Relaxed crystal structures

Li2Se (I4/mmm), relaxed in r2SCAN:
{"group": "I4/mmm", "cell": {"a": 4.145, "c": 30.831}, "sites": [["Se", "2a", 0, 0, 0], ["Se", "4e", 0, 0, 0.402], ["Se", "4e", 0, 0, 0.1961], ["Li", "8g", 0, 0.5, 0.0491], ["Li", "8g", 0, 0.5, 0.1469], ["Li", "4e", 0, 0, 0.2775]]}

Li2Se (C2/m), relaxed in r2SCAN:
{"group": "I2/m", "cell": {"a": 4.216, "b": 4.164, "c": 30.925, "beta": 92.68}, "sites": [["Se", "2a", 0, 0, 0], ["Se", "4i", -0.0327, 0, 0.4027], ["Se", "4i", 0.0764, 0, 0.1945], ["Li", "4i", 0.5166, 0, 0.0487], ["Li", "4i", 0.5162, 0, 0.5487], ["Li", "4i", 0.5563, 0, 0.147], ["Li", "4i", 0.5445, 0, 0.6448], ["Li", "4i", 0.0906, 0, 0.2757]]}

Li2Se (I41md), relaxed in r2SCAN:
{"group": "I4_1md", "cell": {"a": 7.739, "c": 11.168}, "sites": [["Se", "4a", 0, 0, 0], ["Se", "8b", 0, 0.2416, 0.6478], ["Li", "16c", 0.1883, 0.3229, 0.0835], ["Li", "8b", 0, 0.1764, 0.4305]]}

Li5AlSe4 (P-42m), relaxed in r2SCAN:
{"group": "P-42m", "cell": {"a": 5.794, "c": 5.915}, "sites": [["Al", "1a", 0, 0, 0], ["Li", "1b", 0.5, 0.5, 0.5], ["Li", "1c", 0, 0, 0.5], ["Li", "1d", 0.5, 0.5, 0], ["Li", "2f", 0.5, 0, 0.5], ["Se", "4n", 0.2392, 0.2392, 0.2421]]}

Li6MgSe4 (P-42m), relaxed in r2SCAN:
{"group": "P-42m", "cell": {"a": 6.029, "c": 5.922}, "sites": [["Mg", "1a", 0, 0, 0], ["Li", "1b", 0.5, 0.5, 0.5], ["Li", "1d", 0.5, 0.5, 0], ["Li", "2e", 0.5, 0, 0], ["Li", "2f", 0.5, 0, 0.5], ["Se", "4n", 0.2526, 0.2526, 0.2433]]}
